Relaxed point defects in Bi2Sn2O7 (Cc)

Each is one defect in a periodic cell, named by the atoms that it adds and removes. Nearby atoms may have rearranged, and its site needn't be the most stable one. Unless it was free, the lattice is the bulk crystal's, which may come from another functional.

O in place of one Bi atom (Bi23O85Sn24, charge +4, atomic moments summing to 0.9 μB), loosely relaxed in r2SCAN:
132
Lattice="-6.5999 11.3445 0.0102 -6.5999 -11.3445 0.0102 -4.4927 0 12.3892" pbc="T T T"
Bi -5.972 0.144 0.01
Bi -6.712 4.012 0.055
Bi -6.113 -7.503 0.207
Sn -9.583 -1.987 0.246
Sn -9.653 5.727 0.204
Sn -2.964 1.952 0.348
Bi -9.7 -5.957 0.441
Bi -9.714 1.359 0.52
Bi -3.046 -2.142 0.563
O -7.797 2.034 0.757
O -7.347 -5.692 0.883
O -10.61 -3.465 1.243
O -3.875 0.339 1.249
O -10.593 4.21 1.247
O -7.843 -9.399 1.332
O -7.836 -2.098 1.291
O -3.879 3.473 1.332
O -7.863 5.563 1.287
O -7.458 9.375 1.314
O -3.797 -4.078 1.352
O -10.349 -0.454 1.425
O -10.196 1.845 2.63
O -10.121 -5.71 2.722
O -6.132 -7.907 2.828
O -3.534 -1.919 2.779
O -6.141 -0.331 2.889
O -6.139 -3.504 2.983
O -6.139 4.104 2.965
O -6.19 7.318 2.984
O -12.759 0.223 3.123
Sn -10.73 3.784 3.24
Bi -6.875 9.492 3.25
Sn -7.454 -9.466 3.29
Bi -7.09 -5.605 3.307
Sn -10.706 -3.848 3.267
Sn -7.425 -1.915 3.282
Sn -4.13 -0.025 3.278
Bi -7.053 1.925 3.301
Sn -7.455 5.646 3.304
Sn -4.135 -3.786 3.402
Sn -10.715 0.013 3.431
Sn -4.125 3.793 3.384
O -4.874 -5.692 3.73
O -11.377 -1.929 3.707
O -4.851 1.878 3.678
O -8.777 4.113 3.824
O -8.772 -7.951 3.925
O -8.778 -3.411 3.85
O -8.752 -0.376 3.869
O -2.206 0.412 3.883
O -8.81 7.073 3.924
O -10.831 3.242 5.228
O -7.429 9.413 5.198
O -10.836 -4.307 5.275
O -7.048 -1.824 5.334
O -4.263 -0.443 5.305
O -4.366 -3.444 5.43
O -10.97 0.295 5.442
O -13.61 1.984 5.351
O -4.439 4.059 5.406
O -7.023 5.725 5.357
O -7.295 1.859 5.469
O -7.35 -5.628 5.588
Bi -8.384 -0.175 6.142
Bi -8.315 -7.719 6.202
Bi -8.853 -3.931 6.228
Bi -8.854 3.633 6.183
Bi -8.335 7.326 6.185
Bi -8.877 11.25 6.211
Sn -5.268 -1.878 6.412
Sn -11.854 1.911 6.435
Sn -11.84 -5.682 6.451
Bi -5.296 2.201 6.605
Bi -11.886 -1.596 6.713
Bi -11.924 5.986 6.652
O -9.515 -9.522 7.142
O -9.716 -1.908 7.131
O -9.516 5.627 7.077
O -6.258 -0.315 7.318
O -12.776 -4.135 7.428
O -12.798 3.474 7.416
O -10.078 -5.525 7.508
O -6.051 -3.42 7.525
O -10.133 2.139 7.513
O -6.025 4.098 7.548
O -12.585 0.353 7.577
O -10.219 9.806 7.622
O -5.865 1.871 8.949
O -12.349 5.746 8.929
O -12.383 -1.856 8.98
O -8.575 0.305 8.96
O -8.378 7.834 8.98
O -8.39 -7.245 9.101
O -8.404 -4.086 9.168
O -14.998 -0.281 9.221
Sn -6.629 0.043 9.231
O -8.387 3.477 9.169
Sn -12.979 -3.784 9.445
Sn -12.943 3.852 9.438
Bi -9.323 5.541 9.449
Bi -9.25 -9.346 9.499
Sn -9.705 -5.689 9.526
Bi -9.415 -2.025 9.492
Sn -9.723 1.923 9.503
Sn -9.542 9.391 9.477
Sn -6.389 -3.747 9.56
Sn -12.98 0.024 9.595
Sn -6.359 3.767 9.586
O -7.162 -1.829 9.781
O -13.667 1.948 9.844
O -7.111 5.673 9.889
O -11.028 -4.153 10.035
O -10.994 -7.233 10.073
O -11.008 3.445 10.084
O -11.064 8.138 10.097
O -4.606 -0.241 10.184
O -11.055 0.444 10.176
O -6.38 0.307 11.428
O -13.093 4.4 11.423
O -13.083 -3.353 11.473
O -15.782 -2.06 11.496
O -4.996 0.089 11.466
O -9.061 1.631 11.474
O -9.339 -5.71 11.573
O -6.674 -4.013 11.582
O -13.358 -0.27 11.644
O -6.677 3.456 11.591
O -9.588 -1.774 11.837
O -15.817 1.969 11.844
O -9.758 5.716 11.81
Bi -11.062 -3.749 12.393
Bi -10.592 7.782 12.363
